Relaxed surfaces of CuCoO2 (R-3m)

Miller indices refer to the conventional cell with roughly a = 2.8 Å, c = 16.9 Å. A slab's termination, or an adsorbate's site, needn't be the most stable one. Unless it was free, the lattice is the bulk crystal's, which may come from another functional.

A (11-20) slab (12 Co, 12 Cu and 24 O atoms), relaxed in r2SCAN with the first 16 atoms held:
48
Lattice="4.9059 0 0 1.6353 5.626 0 0 0 29.7182" pbc="T T F"
Cu 0 0 12.735
O 4.906 1.84 12.735
Co 3.271 2.813 12.735
O 1.635 3.786 12.735
Cu 2.453 0 14.151
O 2.453 1.84 14.151
Co 0.818 2.813 14.151
O 4.088 3.786 14.151
Cu 0 0 15.567
O 4.906 1.84 15.567
Co 3.271 2.813 15.567
O 1.635 3.786 15.567
Cu 2.453 0 16.983
O 2.453 1.84 16.983
Co 0.818 2.813 16.983
O 4.088 3.786 16.983
O 4.821 1.808 7.111
O 1.721 3.818 7.111
Co 3.271 2.813 7.189
Cu 0 0 7.262
Co 0.818 2.813 8.439
Cu 2.453 0 8.479
O 2.429 1.843 8.49
O 4.112 3.783 8.49
Cu 0 0 9.902
O 4.904 1.842 9.906
Co 3.271 2.813 9.913
O 1.637 3.784 9.906
Cu 2.453 0 11.308
O 2.452 1.841 11.317
Co 0.818 2.813 11.312
O 4.089 3.785 11.317
Cu 0 0 18.41
O 4.905 1.841 18.402
Co 3.271 2.813 18.406
O 1.636 3.785 18.402
Cu 2.453 0 19.816
O 2.451 1.842 19.812
Co 0.818 2.813 19.805
O 4.09 3.784 19.812
Cu 0 0 21.239
O 4.882 1.843 21.228
O 1.659 3.783 21.228
Co 3.271 2.813 21.279
Cu 2.453 0 22.456
Co 0.818 2.813 22.529
O 2.368 1.808 22.608
O 4.174 3.818 22.608
